Relaxed surfaces of NiTe2 (P-3m1)

Miller indices refer to the conventional cell with roughly a = 3.9 Å, c = 5.3 Å. A slab's termination, or an adsorbate's site, needn't be the most stable one. Unless it was free, the lattice is the bulk crystal's, which may come from another functional.

A (0001) slab (2 Ni and 4 Te atoms), relaxed in r2SCAN:
6
Lattice="3.8615 0 0 -1.9308 3.3442 0 0 0 22.2926" pbc="T T F"
Te 1.931 1.115 7.122
Ni 0 0 8.446
Te 0 2.229 9.73
Te 1.931 1.115 12.563
Ni 0 0 13.846
Te 0 2.229 15.171

A (0001) slab with F added as an adsorbate (1 F, 6 Ni and 12 Te atoms), relaxed in r2SCAN with the first 9 atoms held:
19
Lattice="0 6.6884 0 -5.7923 3.3442 0 0 0 22.2926" pbc="T T F"
Te -1.931 1.115 5.872
Te -3.862 4.459 5.872
Te 0 4.459 5.872
Ni 0 0 7.196
Ni -1.931 3.344 7.196
Ni -3.862 6.688 7.196
Te -3.862 2.229 8.48
Te 0 2.229 8.48
Te -1.931 5.574 8.48
Te -1.892 1.137 11.254
Te -0.005 4.41 11.474
Te -3.907 4.479 11.474
Ni -3.804 6.721 12.61
Ni -1.981 3.296 12.686
Ni -0.067 6.669 12.686
Te -2.002 5.543 13.964
Te -3.923 8.872 13.964
Te -0.187 2.121 14.07
F -1.359 1.445 15.572

A (0001) slab with F added as an adsorbate (1 F, 6 Ni and 12 Te atoms), relaxed in r2SCAN with the first 9 atoms held:
19
Lattice="0 6.6884 0 -5.7923 3.3442 0 0 0 22.2926" pbc="T T F"
Te -1.931 1.115 5.872
Te -3.862 4.459 5.872
Te 0 4.459 5.872
Ni 0 0 7.196
Ni -1.931 3.344 7.196
Ni -3.862 6.688 7.196
Te -3.862 2.229 8.48
Te 0 2.229 8.48
Te -1.931 5.574 8.48
Te -1.918 1.108 11.265
Te -0.011 4.436 11.478
Te -3.847 4.48 11.478
Ni -0.018 0.01 12.651
Ni -1.946 3.315 12.664
Ni -3.844 6.716 12.664
Te -3.869 2.234 13.972
Te -0.075 2.194 13.994
Te -1.938 5.656 13.994
F -1.693 0.978 15.301

A (0001) slab with F added as an adsorbate (1 F, 6 Ni and 12 Te atoms), relaxed in r2SCAN with the first 9 atoms held:
19
Lattice="0 6.6884 0 -5.7923 3.3442 0 0 0 22.2926" pbc="T T F"
Te -1.931 1.115 5.872
Te -3.862 4.459 5.872
Te 0 4.459 5.872
Ni 0 0 7.196
Ni -1.931 3.344 7.196
Ni -3.862 6.688 7.196
Te -3.862 2.229 8.48
Te 0 2.229 8.48
Te -1.931 5.574 8.48
Te -3.862 4.459 11.276
Te -1.931 1.115 11.481
Te 0 4.459 11.481
Ni -5.772 3.356 12.664
Ni -1.951 3.356 12.664
Ni -3.862 6.665 12.664
Te -3.862 2.284 13.991
Te -5.745 5.546 13.991
Te -1.978 5.546 13.991
F -3.862 4.459 15.282
